Relaxed point defects in LaGaTe2 (R-3m)

Each is one defect in a periodic cell, named by the atoms that it adds and removes. Nearby atoms may have rearranged, and its site needn't be the most stable one. Unless it was free, the lattice is the bulk crystal's, which may come from another functional.

One La vacancy (Ga12La11Te24, charge -3), relaxed in r2SCAN:
47
Lattice="-9.1799 2.65 -7.6197 -2.295 -9.2751 -7.6197 -11.4749 1.325 7.6197" pbc="T T T"
Ga -11.489 -4.028 -11.573
Te -11.497 -6.635 -9.497
Te -6.861 -6.616 -9.514
Te -13.766 -2.648 -9.476
Te -9.158 -2.634 -9.517
La -9.189 -5.305 -7.675
La -11.424 -1.27 -7.65
La -18.425 -5.307 -7.6
La -13.77 -5.286 -7.622
Te -9.173 -7.944 -5.806
Te -16.059 -3.975 -5.772
Te -11.46 -3.979 -5.805
Te -6.927 -4.006 -5.82
Te -13.724 0.02 -5.84
Te -4.678 -7.885 -5.715
Te -20.557 -3.923 -5.665
Te -9.168 -0.112 -5.713
Ga -6.829 -6.66 -3.984
Ga -18.413 -2.687 -3.97
Ga -9.179 -2.587 -3.986
Ga -6.934 1.343 -3.958
Ga -11.465 1.33 -3.946
Ga -16.007 -6.644 -3.675
Ga -11.477 -6.626 -3.678
Ga -4.521 -2.614 -3.667
Ga -13.757 -2.712 -3.647
Ga -16.107 1.361 -3.646
Te -2.382 -1.375 -1.966
Te -13.771 -5.186 -1.916
Te -6.88 -1.322 -1.858
Te -18.257 2.585 -1.917
Te -9.213 -5.318 -1.793
Te -16.011 -1.294 -1.815
Te -11.477 -1.319 -1.826
Te -13.766 2.647 -1.822
La -16.042 -3.998 -0.006
La -11.512 -4.028 0.021
La -6.882 -3.973 -0.005
La -18.372 0.025 -0.005
La -13.751 0.007 0.044
La -9.168 -0.012 -0.006
La -4.516 0.009 -0.03
Te -13.781 -2.664 1.884
Te -9.174 -2.649 1.85
Te -16.078 1.315 1.885
Te -11.443 1.339 1.868
Ga -11.452 -1.269 3.938

One Ga vacancy (Ga11La12Te24, charge -1), relaxed in r2SCAN:
47
Lattice="-9.1799 2.65 -7.6197 -2.295 -9.2751 -7.6197 -11.4749 1.325 7.6197" pbc="T T T"
Ga -11.477 -3.979 -11.429
Te -11.467 -6.624 -9.472
Te -6.899 -6.612 -9.487
Te -13.762 -2.656 -9.484
Te -9.168 -2.672 -9.488
La -18.367 -5.293 -7.669
La -13.757 -5.313 -7.583
La -9.192 -5.311 -7.579
La -4.593 -5.314 -7.615
La -16.062 -1.321 -7.615
La -11.457 -1.329 -7.636
La -6.896 -1.331 -7.61
Te -9.147 -7.979 -5.77
Te -4.575 -7.972 -5.762
Te -20.655 -3.987 -5.782
Te -16.072 -3.979 -5.762
Te -11.479 -3.939 -5.77
Te -13.736 0.008 -5.757
Te -9.186 0.022 -5.763
Te -6.895 -3.994 -5.727
Ga -16.034 -6.625 -3.819
Ga -6.926 -6.64 -3.815
Ga -13.751 -2.678 -3.821
Ga -9.202 -2.693 -3.795
Ga -4.586 -2.656 -3.815
Ga -18.355 -2.648 -3.811
Ga -11.471 1.319 -3.825
Ga -6.88 1.321 -3.819
Ga -16.09 1.354 -3.81
Te -13.799 -5.272 -1.859
Te -9.146 -5.278 -1.856
Te -16.095 -1.342 -1.875
Te -11.464 -1.322 -1.87
Te -6.883 -1.32 -1.865
Te -2.281 -1.318 -1.906
Te -18.353 2.608 -1.863
Te -13.759 2.648 -1.869
La -13.756 -7.944 -0.053
La -11.474 -3.994 -0.044
La -13.772 -0.011 -0.014
La -9.179 0.011 0.037
La -4.584 0.007 -0.014
Te -11.509 1.296 1.845
Te -13.766 -2.664 1.854
Te -9.186 -2.66 1.861
Te -16.064 1.327 1.853
Ga -11.431 -1.314 3.806

One Te vacancy (Ga12La12Te23, charge +2), loosely relaxed in r2SCAN:
47
Lattice="-9.1799 2.65 -7.6197 -2.295 -9.2751 -7.6197 -11.4749 1.325 7.6197" pbc="T T T"
Ga -11.475 -3.854 -11.656
Te -6.905 -6.587 -9.48
Te -13.802 -2.677 -9.459
Te -9.159 -2.674 -9.479
La -18.396 -5.278 -7.647
La -11.465 -1.346 -7.646
La -13.944 -5.211 -7.504
La -8.987 -5.183 -7.483
Te -9.242 -7.917 -5.852
Te -4.596 -7.94 -5.784
Te -20.667 -3.981 -5.754
Te -11.48 -4.043 -5.85
Te -9.178 -0.009 -5.782
Te -16.131 -3.95 -5.706
Te -6.797 -3.927 -5.716
Te -13.72 0.028 -5.738
Ga -11.581 1.269 -4.026
Ga -6.782 1.257 -4.03
Ga -16.066 -6.62 -3.752
Ga -11.469 -6.62 -3.846
Ga -6.877 -6.622 -3.764
Ga -13.767 -2.646 -3.76
Ga -9.173 -2.638 -3.768
Ga -4.558 -2.631 -3.756
Ga -16.062 1.331 -3.758
Ga -18.419 -2.679 -3.711
Te -13.765 -5.302 -1.896
Te -9.17 -5.291 -1.889
Te -16.037 -1.299 -1.884
Te -2.302 -1.324 -1.876
Te -18.361 2.665 -1.896
Te -11.45 -1.319 -1.85
Te -6.927 -1.332 -1.839
Te -13.762 2.675 -1.848
La -16.036 -3.967 -0.038
La -11.477 -4.013 -0.033
La -6.893 -3.974 -0.006
La -18.343 0.027 -0.032
La -13.752 0.011 -0.01
La -4.605 0.02 -0.027
La -9.189 -0.197 0.116
Te -11.436 1.345 1.802
Te -13.762 -2.689 1.892
Te -9.195 -2.718 1.911
Te -16.092 1.349 1.895
Ga -11.472 -1.328 3.865
La -11.488 1.319 7.599

One interstitial La atom (Ga12La13Te24, charge +3), loosely relaxed in r2SCAN:
49
Lattice="-9.1799 2.65 -7.6197 -2.295 -9.2751 -7.6197 -11.4749 1.325 7.6197" pbc="T T T"
La -11.394 -6.58 -15.074
Ga -11.466 -3.974 -11.461
Te -6.875 -6.658 -9.506
Te -11.421 -6.591 -9.55
Te -13.799 -2.568 -9.499
Te -9.2 -2.616 -9.507
La -18.353 -5.253 -7.73
La -13.764 -5.279 -7.735
La -4.623 -5.315 -7.663
La -6.911 -1.346 -7.658
La -9.177 -5.297 -7.643
La -16.076 -1.332 -7.56
La -11.467 -1.414 -7.416
Te -20.565 -3.924 -5.769
Te -9.293 -7.9 -5.746
Te -4.575 -7.889 -5.708
Te -11.485 -4.098 -5.747
Te -16.063 -4.038 -5.721
Te -6.866 -3.966 -5.704
Te -13.818 -0.034 -5.673
Te -9.12 -0.023 -5.707
Ga -11.483 -6.626 -3.854
Ga -13.774 -2.691 -3.856
Ga -16.102 1.339 -3.852
Ga -11.406 1.363 -3.882
Ga -6.896 -6.59 -3.826
Ga -18.38 -2.664 -3.845
Ga -9.158 -2.677 -3.829
Ga -6.882 1.331 -3.834
Ga -16.066 -6.121 -3.664
Ga -5.048 -2.908 -3.655
Te -16.176 -1.392 -1.978
Te -11.361 -1.373 -2.008
Te -13.763 2.78 -2.006
Te -13.822 -5.325 -1.901
Te -9.132 -5.274 -1.923
Te -6.835 -1.383 -1.874
Te -18.408 2.619 -1.9
Te -2.322 -1.327 -1.283
La -13.774 -0.001 -0.514
La -11.427 -3.993 -0.122
La -9.16 -0.004 -0.111
La -4.672 0.05 0.212
Te -13.734 -2.648 1.609
Te -16.035 1.343 1.614
Te -11.468 1.33 1.623
Te -9.229 -2.623 1.899
La -13.779 -0.017 3.338
Ga -11.031 -1.582 3.96

One interstitial La atom (Ga12La13Te24, charge +2, atomic moments summing to 0.4 μB), relaxed in r2SCAN:
49
Lattice="-9.1799 2.65 -7.6197 -2.295 -9.2751 -7.6197 -11.4749 1.325 7.6197" pbc="T T T"
La -11.395 -6.58 -15.081
Ga -11.464 -3.97 -11.478
Te -11.421 -6.59 -9.57
Te -6.886 -6.663 -9.5
Te -13.786 -2.574 -9.498
Te -9.215 -2.624 -9.501
La -18.349 -5.27 -7.735
La -13.762 -5.294 -7.73
La -9.189 -5.305 -7.637
La -16.068 -1.329 -7.576
La -11.476 -1.405 -7.42
Te -20.551 -3.917 -5.767
Te -9.291 -7.898 -5.74
Te -4.576 -7.878 -5.71
Te -11.48 -4.096 -5.741
Te -16.067 -4.038 -5.733
Te -6.861 -3.964 -5.729
Te -13.83 -0.041 -5.67
Te -9.109 -0.03 -5.711
Ga -11.487 -6.632 -3.874
Ga -6.877 1.332 -3.852
Ga -11.414 1.356 -3.869
Ga -6.886 -6.608 -3.823
Ga -18.382 -2.663 -3.833
Ga -13.777 -2.67 -3.832
Ga -9.17 -2.661 -3.824
Ga -16.086 1.328 -3.829
Ga -16.056 -6.116 -3.666
Ga -5.061 -2.916 -3.67
Te -16.162 -1.379 -1.992
Te -11.381 -1.365 -2.013
Te -13.76 2.76 -2.009
Te -13.815 -5.335 -1.908
Te -9.143 -5.278 -1.929
Te -6.83 -1.372 -1.872
Te -18.416 2.631 -1.908
Te -2.313 -1.33 -1.325
La -13.768 0.001 -0.393
La -16.083 -3.973 -0.054
La -11.441 -3.982 -0.12
La -18.366 -0.016 -0.052
La -9.175 0.004 -0.11
La -4.664 0.037 0.205
Te -13.738 -2.671 1.64
Te -16.063 1.355 1.645
Te -11.454 1.34 1.662
Te -9.229 -2.626 1.884
La -13.787 -0.018 3.3
Ga -11.024 -1.576 3.951

One interstitial Ga atom (Ga13La12Te24, charge +3), relaxed in r2SCAN:
49
Lattice="-9.1799 2.65 -7.6197 -2.295 -9.2751 -7.6197 -11.4749 1.325 7.6197" pbc="T T T"
Ga -11.423 -4.054 -11.481
Te -6.904 -6.67 -9.553
Te -9.233 -2.645 -9.556
Te -11.473 -6.625 -9.527
Te -13.779 -2.565 -9.514
La -18.361 -5.279 -7.752
La -9.19 -5.306 -7.727
La -13.767 -5.314 -7.616
La -16.116 -1.351 -7.533
La -11.43 -1.35 -7.545
Te -9.189 -7.901 -5.785
Te -4.573 -7.905 -5.803
Te -20.649 -3.974 -5.828
Te -16.104 -4.042 -5.783
Te -11.438 -4.015 -5.786
Te -6.803 -3.926 -5.831
Te -13.775 -0.009 -5.766
Te -9.131 -0.004 -5.803
Ga -4.576 -2.643 -5.071
Ga -6.913 -6.67 -3.874
Ga -16.039 -6.572 -3.861
Ga -11.487 -6.633 -3.873
Ga -18.374 -2.66 -3.865
Ga -13.769 -2.668 -3.868
Ga -9.238 -2.654 -3.872
Ga -16.073 1.335 -3.865
Ga -11.447 1.339 -3.887
Ga -6.925 1.406 -3.863
Ga -4.592 -2.647 -2.668
Te -16.062 -1.322 -1.967
Te -11.398 -1.324 -1.958
Te -13.733 2.721 -1.958
Te -13.764 -5.354 -1.946
Te -9.159 -5.283 -1.916
Te -6.825 -1.373 -1.897
Te -2.372 -1.365 -1.901
Te -18.406 2.685 -1.948
La -16.069 -4.019 -0.187
La -18.405 0.02 -0.192
La -13.724 0.028 -0.216
La -11.459 -3.986 -0.131
La -13.757 -7.942 -0.001
La -9.19 0.004 0.005
La -4.593 0.044 0.073
Te -9.258 -2.655 1.839
Te -13.828 -2.601 1.77
Te -16.051 1.248 1.769
Te -11.492 1.311 1.791
Ga -11.417 -1.324 3.755

One interstitial Ga atom (Ga13La12Te24, charge -1), relaxed in r2SCAN:
49
Lattice="-9.1799 2.65 -7.6197 -2.295 -9.2751 -7.6197 -11.4749 1.325 7.6197" pbc="T T T"
Ga -11.43 -4.062 -11.498
Te -13.826 -2.918 -9.688
Te -11.553 -6.667 -9.545
Te -6.82 -6.582 -9.507
Te -9.113 -2.61 -9.507
La -11.583 -1.246 -7.863
La -9.229 -5.328 -7.752
La -18.326 -5.245 -7.707
La -22.904 -5.271 -7.614
La -13.799 -5.35 -7.648
La -4.603 -5.162 -7.496
La -6.775 -1.402 -7.498
Te -9.148 -8.031 -5.909
Te -4.651 -7.984 -5.853
Te -16.034 -3.877 -5.857
Te -11.528 -3.914 -5.904
Te -9.239 -0.037 -5.852
Te -20.583 -3.939 -5.815
Te -13.75 0.013 -5.803
Te -7.196 -4.154 -5.684
Ga -4.621 -2.676 -5.16
Ga -6.967 -6.808 -3.923
Ga -11.475 -6.624 -3.86
Ga -18.311 -2.627 -3.858
Ga -13.769 -2.65 -3.87
Ga -9.378 -2.625 -3.926
Ga -16.064 1.326 -3.866
Ga -6.946 1.404 -3.878
Ga -15.984 -6.43 -3.825
Ga -11.537 1.294 -3.844
Ga -4.568 -2.633 -2.571
Te -7.149 -1.238 -2.069
Te -1.989 -1.145 -2.06
Te -9.132 -5.275 -1.973
Te -16.085 -1.334 -1.94
Te -11.578 -1.293 -1.879
Te -13.794 2.548 -1.877
Te -13.795 -5.215 -1.833
Te -18.302 2.592 -1.833
La -6.766 -3.906 -0.192
La -4.575 -0.132 -0.244
La -11.408 -3.976 -0.09
La -9.236 0 -0.029
La -13.891 -0.07 0.08
Te -9.075 -2.677 1.762
Te -11.516 1.297 1.854
Te -16.015 1.592 1.95
Te -13.5 -2.742 1.954
Ga -11.265 -1.353 3.788

One interstitial Ga atom (Ga13La12Te24, charge +2, atomic moments summing to 0.6 μB), relaxed in r2SCAN:
49
Lattice="-9.1799 2.65 -7.6197 -2.295 -9.2751 -7.6197 -11.4749 1.325 7.6197" pbc="T T T"
Ga -11.407 -4.04 -11.492
Te -11.512 -6.648 -9.537
Te -6.862 -6.633 -9.527
Te -13.768 -2.562 -9.541
Te -9.181 -2.626 -9.528
La -18.356 -5.268 -7.743
La -9.206 -5.314 -7.735
La -13.784 -5.316 -7.636
La -16.092 -1.34 -7.568
La -11.427 -1.338 -7.576
Te -9.203 -7.936 -5.799
Te -4.564 -7.921 -5.794
Te -20.657 -3.977 -5.839
Te -16.08 -4.01 -5.789
Te -11.47 -4.006 -5.797
Te -7.008 -4.044 -5.753
Te -13.767 -0.005 -5.783
Te -9.139 0.008 -5.794
Ga -4.605 -2.661 -5.346
Ga -6.946 -6.695 -3.877
Ga -11.488 -6.633 -3.866
Ga -16.038 -6.531 -3.859
Ga -13.774 -2.665 -3.864
Ga -9.272 -2.662 -3.879
Ga -16.076 1.329 -3.863
Ga -11.475 1.325 -3.855
Ga -6.906 1.415 -3.875
Ga -18.357 -2.648 -3.846
Ga -4.594 -2.651 -2.893
Te -16.068 -1.324 -1.957
Te -13.797 -5.312 -1.911
Te -9.135 -5.269 -1.936
Te -6.811 -1.365 -1.922
Te -2.376 -1.369 -1.934
Te -11.457 -1.307 -1.932
Te -18.384 2.64 -1.912
Te -13.748 2.66 -1.932
La -11.45 -3.984 -0.122
La -16.072 -3.947 -0.068
La -18.344 -0.017 -0.073
La -13.775 -0.004 -0.105
La -9.2 -0.01 -0.017
La -4.58 0.043 0.043
Te -13.657 -2.671 1.845
Te -9.216 -2.653 1.833
Te -11.475 1.318 1.803
Te -16.029 1.429 1.842
Ga -11.378 -1.349 3.762
La -11.471 1.326 7.594

One interstitial Ga atom (Ga13La12Te24, charge -2, atomic moments summing to 0.4 μB), relaxed in r2SCAN:
49
Lattice="-9.1799 2.65 -7.6197 -2.295 -9.2751 -7.6197 -11.4749 1.325 7.6197" pbc="T T T"
Ga -11.434 -4.055 -11.496
Te -13.828 -2.924 -9.696
Te -11.559 -6.673 -9.548
Te -6.824 -6.582 -9.513
Te -9.117 -2.617 -9.516
La -11.586 -1.244 -7.871
La -18.325 -5.251 -7.704
La -13.802 -5.347 -7.653
La -9.227 -5.327 -7.747
La -22.904 -5.272 -7.614
La -4.602 -5.164 -7.486
La -6.772 -1.406 -7.493
Te -9.157 -8.03 -5.899
Te -16.035 -3.865 -5.858
Te -11.524 -3.917 -5.899
Te -4.646 -7.987 -5.844
Te -20.575 -3.934 -5.811
Te -13.75 0.014 -5.806
Te -9.237 -0.032 -5.844
Te -7.194 -4.158 -5.679
Ga -4.647 -2.689 -5.168
Ga -6.964 -6.809 -3.923
Ga -11.475 -6.623 -3.859
Ga -13.77 -2.652 -3.871
Ga -18.316 -2.627 -3.861
Ga -9.373 -2.624 -3.928
Ga -16.066 1.325 -3.866
Ga -6.938 1.397 -3.876
Ga -15.985 -6.431 -3.821
Ga -11.531 1.295 -3.848
Ga -4.536 -2.615 -2.574
Te -7.15 -1.236 -2.077
Te -1.987 -1.139 -2.065
Te -9.132 -5.273 -1.978
Te -16.086 -1.338 -1.936
Te -11.585 -1.296 -1.881
Te -13.795 2.539 -1.879
Te -13.792 -5.22 -1.836
Te -18.309 2.595 -1.839
La -6.761 -3.903 -0.201
La -4.579 -0.128 -0.25
La -11.411 -3.972 -0.084
La -9.238 -0.005 -0.034
La -13.896 -0.073 0.084
Te -9.068 -2.677 1.762
Te -11.517 1.298 1.861
Te -13.498 -2.739 1.96
Te -16.008 1.601 1.959
Ga -11.271 -1.353 3.793

One interstitial Te atom (Ga12La12Te25, charge +2), relaxed in r2SCAN:
49
Lattice="-9.1799 2.65 -7.6197 -2.295 -9.2751 -7.6197 -11.4749 1.325 7.6197" pbc="T T T"
Ga -11.529 -4.066 -11.701
Te -11.477 -6.592 -9.595
Te -9.218 -2.467 -9.563
Te -6.898 -6.664 -9.549
Te -13.869 -2.543 -9.479
La -13.785 -5.212 -7.848
La -18.391 -5.316 -7.65
La -9.203 -5.286 -7.732
La -4.621 -5.309 -7.629
La -16.119 -1.324 -7.574
La -6.866 -1.345 -7.535
La -11.545 -1.422 -7.413
Te -20.809 -4.071 -5.903
Te -4.569 -8.014 -5.838
Te -9.269 -7.848 -5.813
Te -11.46 -4.095 -5.791
Te -16.084 -4.035 -5.779
Te -6.955 -4.028 -5.771
Te -9.206 0.06 -5.816
Te -13.847 0 -5.698
Ga -6.979 1.375 -4.005
Ga -11.35 -6.525 -3.948
Ga -6.953 -6.611 -3.83
Ga -16.266 -6.205 -3.801
Ga -4.743 -2.774 -3.784
Ga -18.342 -2.679 -3.805
Ga -9.208 -2.699 -3.813
Ga -11.51 1.326 -3.839
Ga -13.807 -2.585 -3.655
Ga -15.937 1.227 -3.643
Te -13.857 -5.237 -1.965
Te -18.278 2.507 -1.958
Te -9.21 -5.284 -1.854
Te -6.859 -1.434 -1.899
Te -16.015 -1.277 -1.795
Te -11.575 -1.321 -1.844
Te -13.816 2.548 -1.828
Te -2.744 -1.605 -1.632
La -9.118 -0.015 -0.26
La -11.579 -4.007 -0.047
La -4.726 0.033 0.129
La -13.71 0.001 0.256
Te -11.081 1.55 1.573
Te -13.835 -2.81 1.855
Te -9.323 -2.548 1.904
Te -16.135 1.402 1.91
Te -12.544 0.438 3.775
Ga -10.797 -1.674 4.061
La -11.615 1.252 7.329

One interstitial Te atom (Ga12La12Te25, charge +4), relaxed in r2SCAN:
49
Lattice="-9.1799 2.65 -7.6197 -2.295 -9.2751 -7.6197 -11.4749 1.325 7.6197" pbc="T T T"
Ga -11.486 -3.819 -11.631
Te -12.878 -6.883 -10.112
Te -10.04 -6.905 -10.119
Te -6.782 -6.549 -9.51
Te -13.832 -2.585 -9.371
Te -9.155 -2.589 -9.443
La -11.48 -1.374 -7.679
La -18.482 -5.189 -7.507
La -13.953 -5.212 -7.485
La -9.007 -5.183 -7.504
La -16.104 -1.294 -7.489
Te -9.188 -7.905 -5.795
Te -4.576 -7.778 -5.807
Te -11.465 -4.017 -5.809
Te -20.737 -3.809 -5.752
Te -16.153 -3.898 -5.652
Te -6.801 -3.874 -5.681
Te -9.176 0.011 -5.535
Te -13.524 0.16 -5.533
Ga -11.4 0.303 -3.956
Ga -11.475 -6.64 -3.865
Ga -6.96 0.239 -3.943
Ga -6.89 -6.644 -3.767
Ga -9.148 -2.979 -3.808
Ga -13.864 -2.765 -3.753
Ga -18.404 -2.489 -3.758
Ga -4.443 -2.763 -3.692
Ga -16.196 1.485 -3.714
Ga -15.978 -6.58 -3.609
Te -13.742 -5.219 -1.877
Te -6.84 -1.452 -1.919
Te -11.579 -1.382 -1.942
Te -16.044 -1.184 -1.872
Te -9.12 -5.243 -1.782
Te -2.267 -1.307 -1.797
Te -18.393 2.714 -1.804
Te -13.97 2.712 -1.742
La -9.155 0.233 -0.183
La -18.338 0.016 -0.067
La -13.791 -7.809 0.002
La -11.434 -3.916 0.049
La -16.015 -3.848 -0.014
La -4.5 0.142 0.036
La -13.782 0.087 0.057
Te -9.167 -2.389 1.765
Te -11.424 1.351 1.843
Te -13.735 -2.551 1.887
Te -16.288 1.43 2.121
Ga -11.399 -1.233 3.792

One interstitial Te atom (Ga12La12Te25, charge -2), loosely relaxed in r2SCAN:
49
Lattice="-9.1799 2.65 -7.6197 -2.295 -9.2751 -7.6197 -11.4749 1.325 7.6197" pbc="T T T"
Ga -11.324 -4.008 -11.568
Te -13.771 -2.938 -9.692
Te -11.733 -6.772 -9.558
Te -6.77 -6.574 -9.486
Te -9.081 -2.575 -9.485
La -9.348 -5.398 -7.961
La -18.302 -5.163 -7.876
La -11.525 -1.279 -7.845
La -13.849 -5.372 -7.641
La -4.601 -5.183 -7.256
La -6.79 -1.391 -7.259
Te -9.184 -8.061 -5.929
Te -20.529 -3.908 -5.896
Te -11.57 -3.931 -5.929
Te -16.047 -3.808 -5.883
Te -13.739 0.016 -5.883
Te -4.629 -8.06 -5.828
Te -7.514 -4.338 -5.84
Te -9.289 0.018 -5.824
Te -4.653 -2.685 -5.162
Ga -6.979 -6.777 -4.009
Ga -9.353 -2.653 -4
Ga -11.503 -6.632 -3.902
Ga -18.254 -2.591 -3.926
Ga -6.841 1.463 -3.945
Ga -16.045 -6.395 -3.827
Ga -13.802 -2.631 -3.801
Ga -16.065 1.287 -3.796
Ga -11.606 1.253 -3.76
Ga -4.552 -2.617 -2.48
Te -9.014 -5.209 -2.115
Te -7.153 -1.178 -2.07
Te -1.979 -1.144 -2.065
Te -13.829 -5.203 -1.831
Te -11.663 -1.232 -1.821
Te -13.79 2.443 -1.824
Te -18.308 2.555 -1.834
Te -16.091 -1.342 -1.716
La -11.321 -3.997 -0.258
La -6.767 -3.904 -0.23
La -4.579 -0.073 -0.232
La -13.681 -7.897 -0.017
La -9.282 -0.031 -0.014
La -13.93 -0.094 0.425
Te -9.023 -2.724 1.74
Te -13.18 -2.955 1.884
Te -16.032 1.99 1.877
Te -11.469 1.332 1.952
Ga -11.266 -1.424 3.802

One interstitial Te atom (Ga12La12Te25, charge -4), loosely relaxed in r2SCAN:
49
Lattice="-9.1799 2.65 -7.6197 -2.295 -9.2751 -7.6197 -11.4749 1.325 7.6197" pbc="T T T"
Ga -11.322 -4.049 -11.574
Te -13.563 -3.1 -9.631
Te -11.762 -6.787 -9.48
Te -6.779 -6.574 -9.455
Te -9.08 -2.573 -9.454
La -9.353 -5.399 -7.939
La -18.271 -5.126 -7.897
La -11.607 -1.255 -7.862
La -13.836 -5.365 -7.571
La -4.587 -5.169 -7.287
La -6.767 -1.39 -7.286
Te -7.48 -4.32 -5.861
Te -20.505 -3.891 -5.944
Te -11.543 -3.928 -5.852
Te -16.049 -3.783 -5.904
Te -9.172 -8.033 -5.847
Te -4.578 -8.041 -5.825
Te -13.729 0.022 -5.775
Te -9.25 0.047 -5.829
Te -4.603 -2.663 -5.235
Ga -18.273 -2.599 -4.019
Ga -6.883 1.49 -3.954
Ga -6.907 -6.705 -3.936
Ga -11.411 -6.584 -3.938
Ga -9.264 -2.619 -3.939
Ga -16.07 -6.456 -3.774
Ga -13.787 -2.608 -3.809
Ga -16.034 1.285 -3.808
Ga -11.584 1.261 -3.773
Ga -5.239 -3.02 -2.662
Te -9.025 -5.206 -2.174
Te -2.04 -1.175 -2.027
Te -7.177 -0.921 -2.006
Te -13.823 -5.188 -1.831
Te -16.072 -1.332 -1.762
Te -11.643 -1.227 -1.826
Te -18.29 2.545 -1.836
Te -13.766 2.459 -1.834
La -11.276 -3.988 -0.272
La -6.644 -3.836 -0.337
La -4.598 -0.147 -0.238
La -13.696 -7.91 -0.062
La -9.274 -0.019 0.056
La -13.922 -0.09 0.389
Te -9.004 -2.739 1.717
Te -13.169 -2.993 1.848
Te -16.059 2.002 1.861
Te -11.506 1.313 2.012
Ga -11.33 -1.41 3.851

One interstitial Te atom (Ga12La12Te25, charge +1, atomic moments summing to 0.7 μB), relaxed in r2SCAN:
49
Lattice="-9.1799 2.65 -7.6197 -2.295 -9.2751 -7.6197 -11.4749 1.325 7.6197" pbc="T T T"
Ga -11.49 -4.054 -11.629
Te -11.472 -6.612 -9.567
Te -13.778 -2.583 -9.554
Te -6.924 -6.641 -9.465
Te -9.208 -2.63 -9.438
La -13.796 -5.217 -7.84
La -18.403 -5.306 -7.686
La -9.222 -5.319 -7.634
La -4.61 -5.298 -7.589
La -6.884 -1.348 -7.538
La -11.502 -1.454 -7.426
Te -20.797 -4.056 -5.93
Te -4.542 -8.005 -5.832
Te -16.071 -3.972 -5.846
Te -9.201 0.08 -5.819
Te -9.296 -7.928 -5.738
Te -11.518 -4.1 -5.727
Te -6.94 -4.027 -5.725
Te -13.831 -0.023 -5.726
Ga -6.976 1.383 -3.97
Ga -11.411 -6.577 -3.889
Ga -6.928 -6.641 -3.83
Ga -16.325 -6.115 -3.815
Ga -9.212 -2.672 -3.817
Ga -4.691 -2.738 -3.808
Ga -18.343 -2.647 -3.8
Ga -11.5 1.321 -3.846
Ga -13.823 -2.575 -3.685
Ga -15.98 1.247 -3.696
Te -13.872 -5.192 -1.955
Te -9.19 -5.296 -1.922
Te -6.836 -1.361 -1.95
Te -18.299 2.493 -1.937
Te -16.018 -1.28 -1.762
Te -11.59 -1.306 -1.842
Te -13.812 2.542 -1.834
Te -2.758 -1.6 -1.601
La -9.124 -0.058 -0.227
La -11.53 -4.01 -0.077
La -6.892 -3.974 -0.062
La -4.718 0.048 0.159
La -13.716 0.022 0.282
Te -11.092 1.548 1.576
Te -9.194 -2.649 1.764
Te -13.765 -2.8 1.866
Te -16.155 1.432 1.903
Te -12.642 0.589 3.805
Ga -10.971 -1.758 3.923
La -11.601 1.257 7.284

One interstitial Te atom (Ga12La12Te25, charge +3, atomic moments summing to 0.6 μB), relaxed in r2SCAN:
49
Lattice="-9.1799 2.65 -7.6197 -2.295 -9.2751 -7.6197 -11.4749 1.325 7.6197" pbc="T T T"
Ga -11.486 -3.842 -11.617
Te -10.069 -6.895 -10.052
Te -12.864 -6.878 -10.04
Te -6.776 -6.539 -9.504
Te -13.82 -2.596 -9.377
Te -9.153 -2.566 -9.424
La -11.494 -1.346 -7.653
La -18.466 -5.213 -7.523
La -13.937 -5.206 -7.479
La -9.021 -5.174 -7.496
La -16.111 -1.303 -7.51
Te -9.197 -7.895 -5.781
Te -4.584 -7.808 -5.793
Te -11.473 -3.994 -5.784
Te -16.155 -3.912 -5.653
Te -6.8 -3.868 -5.678
Te -20.719 -3.835 -5.748
Te -13.678 0.128 -5.62
Te -9.191 0.032 -5.526
Ga -6.866 0.292 -3.985
Ga -11.491 0.364 -3.996
Ga -11.476 -6.636 -3.854
Ga -6.891 -6.642 -3.77
Ga -9.151 -2.928 -3.794
Ga -18.41 -2.495 -3.756
Ga -15.977 -6.571 -3.651
Ga -13.872 -2.755 -3.737
Ga -4.438 -2.752 -3.69
Ga -16.196 1.469 -3.728
Te -11.568 -1.386 -1.952
Te -13.748 -5.233 -1.871
Te -6.812 -1.438 -1.895
Te -16.059 -1.197 -1.864
Te -9.139 -5.255 -1.799
Te -2.266 -1.295 -1.796
Te -18.398 2.709 -1.799
Te -13.949 2.711 -1.769
La -9.155 0.232 -0.196
La -13.782 -7.816 0.023
La -16.009 -3.863 -0.002
La -11.447 -3.928 0.045
La -18.326 0.037 -0.033
La -13.766 0.068 0.043
La -4.532 0.14 0.025
Te -9.184 -2.416 1.775
Te -11.414 1.356 1.849
Te -13.729 -2.563 1.895
Te -16.114 1.378 2.017
Ga -11.399 -1.245 3.797

One interstitial Te atom (Ga12La12Te25, charge -1, atomic moments summing to 0.6 μB), relaxed in r2SCAN:
49
Lattice="-9.1799 2.65 -7.6197 -2.295 -9.2751 -7.6197 -11.4749 1.325 7.6197" pbc="T T T"
Ga -11.344 -3.975 -11.567
Te -13.792 -2.923 -9.666
Te -11.677 -6.74 -9.575
Te -6.77 -6.579 -9.508
Te -9.083 -2.569 -9.505
La -9.325 -5.384 -7.95
La -18.306 -5.184 -7.82
La -11.513 -1.281 -7.835
La -13.826 -5.361 -7.634
La -4.586 -5.22 -7.356
La -6.81 -1.365 -7.354
Te -9.174 -8.02 -5.927
Te -20.542 -3.91 -5.858
Te -11.532 -3.94 -5.924
Te -16.04 -3.834 -5.86
Te -13.734 0.017 -5.88
Te -4.628 -8.042 -5.825
Te -7.474 -4.315 -5.796
Te -9.27 0.009 -5.821
Te -4.91 -2.848 -5.129
Ga -6.967 -6.837 -3.946
Ga -11.476 -6.622 -3.928
Ga -18.267 -2.594 -3.92
Ga -9.402 -2.617 -3.943
Ga -6.828 1.438 -3.948
Ga -16.002 -6.408 -3.832
Ga -13.794 -2.64 -3.808
Ga -16.068 1.299 -3.802
Ga -11.575 1.269 -3.796
Ga -4.563 -2.628 -2.411
Te -9.054 -5.228 -2.073
Te -1.975 -1.143 -2.064
Te -7.146 -1.203 -2.05
Te -11.615 -1.243 -1.86
Te -13.773 2.495 -1.86
Te -13.807 -5.207 -1.83
Te -16.091 -1.343 -1.768
Te -18.302 2.576 -1.83
La -11.346 -3.984 -0.202
La -6.801 -3.925 -0.181
La -4.574 -0.064 -0.221
La -13.686 -7.901 -0.007
La -9.264 -0.017 -0.011
La -13.89 -0.069 0.251
Te -9.043 -2.703 1.759
Te -13.255 -2.824 1.886
Te -11.486 1.32 1.91
Te -15.963 1.853 1.887
Ga -11.255 -1.379 3.796
